Relaxed surfaces of La3Cu4Sn4 (Immm)

Miller indices refer to the conventional cell with roughly a = 15.4 Å, b = 7.0 Å, c = 4.6 Å. A slab's termination, or an adsorbate's site, needn't be the most stable one. Unless it was free, the lattice is the bulk crystal's, which may come from another functional.

A (110) slab (8 Cu, 6 La and 8 Sn atoms), relaxed in RPBE:
22
Lattice="4.7207 0 0 2.3604 8.5344 0 0 0 26.9294" pbc="T T F"
Sn 4.721 5.968 7.894
La 2.36 3.617 8.01
Cu 2.36 0.016 8.601
Sn 4.721 1.597 9.008
La 2.36 6.987 10.02
Cu 4.721 4.24 10.053
Cu 2.36 1.567 10.508
Sn 2.36 4.041 11.65
Sn 4.721 7.954 12.136
Cu 4.721 5.271 12.406
La 4.721 1.915 12.658
La 2.36 6.619 14.271
Cu 2.36 3.263 14.524
Sn 2.36 0.58 14.793
Sn 4.721 4.493 15.279
Cu 4.721 6.967 16.422
La 4.721 1.547 16.91
Cu 2.36 4.295 16.876
Sn 2.36 6.938 17.922
Cu 4.721 8.518 18.328
La 4.721 4.918 18.92
Sn 2.36 2.566 19.036

A (110) slab with H added as an adsorbate (16 Cu, 1 H, 12 La and 16 Sn atoms), relaxed in RPBE with the first 30 atoms held:
45
Lattice="2.3604 8.5344 0 -9.4415 0 0 0 0 26.9294" pbc="T T F"
Sn -4.721 5.968 6.644
Sn 0 5.968 6.644
La -7.081 3.617 6.76
La -2.36 3.617 6.76
Cu -7.081 0.016 7.351
Cu -2.36 0.016 7.351
Sn -4.721 1.597 7.758
Sn 0 1.597 7.758
Cu -4.721 4.24 8.803
Cu 0 4.24 8.803
La -7.081 6.987 8.77
La -2.36 6.987 8.77
Cu -7.081 1.567 9.258
Cu -2.36 1.567 9.258
Sn -7.081 4.041 10.4
Sn -2.36 4.041 10.4
Sn -4.721 7.954 10.886
Sn 0 7.954 10.886
Cu -4.721 5.271 11.156
Cu 0 5.271 11.156
La -4.721 1.915 11.408
La 0 1.915 11.408
La -7.081 6.619 13.021
La -2.36 6.619 13.021
Cu -7.081 3.263 13.274
Cu -2.36 3.263 13.274
Sn -7.081 0.58 13.543
Sn -2.36 0.58 13.543
Sn -4.721 4.493 14.029
Sn 0 4.493 14.029
Cu -4.726 6.97 15.169
Cu 0.005 6.974 15.173
La -0.012 1.532 15.618
Cu -7.083 4.294 15.613
Cu -2.34 4.255 15.649
La -4.707 1.55 15.666
Sn -7.078 6.936 16.667
Sn -2.363 6.928 16.669
Cu -4.719 8.519 17.069
Cu 0.017 8.486 17.109
La -4.727 4.907 17.65
La -0.002 4.936 17.671
Sn -7.131 2.57 17.754
H -4.28 2.606 17.821
Sn -2.293 2.531 17.868

A (110) slab with H added as an adsorbate (16 Cu, 1 H, 12 La and 16 Sn atoms), relaxed in RPBE with the first 30 atoms held:
45
Lattice="2.3604 8.5344 0 -9.4415 0 0 0 0 26.9294" pbc="T T F"
Sn -4.721 5.968 6.644
Sn 0 5.968 6.644
La -7.081 3.617 6.76
La -2.36 3.617 6.76
Cu -7.081 0.016 7.351
Cu -2.36 0.016 7.351
Sn -4.721 1.597 7.758
Sn 0 1.597 7.758
Cu -4.721 4.24 8.803
Cu 0 4.24 8.803
La -7.081 6.987 8.77
La -2.36 6.987 8.77
Cu -7.081 1.567 9.258
Cu -2.36 1.567 9.258
Sn -7.081 4.041 10.4
Sn -2.36 4.041 10.4
Sn -4.721 7.954 10.886
Sn 0 7.954 10.886
Cu -4.721 5.271 11.156
Cu 0 5.271 11.156
La -4.721 1.915 11.408
La 0 1.915 11.408
La -7.081 6.619 13.021
La -2.36 6.619 13.021
Cu -7.081 3.263 13.274
Cu -2.36 3.263 13.274
Sn -7.081 0.58 13.543
Sn -2.36 0.58 13.543
Sn -4.721 4.493 14.029
Sn 0 4.493 14.029
Cu -4.724 6.969 15.181
Cu -0.006 6.982 15.186
La -4.757 1.525 15.632
La 0.037 1.525 15.626
Cu -7.083 4.298 15.631
Cu -2.356 4.374 15.579
Sn -7.086 6.92 16.682
Sn -2.364 6.933 16.714
Cu -4.726 8.497 17.108
Cu 0.009 8.415 17.178
Sn -2.37 2.544 17.59
La -4.722 4.919 17.694
La -0.017 4.902 17.704
Sn -7.084 2.561 17.766
H -2.269 3.763 18.984
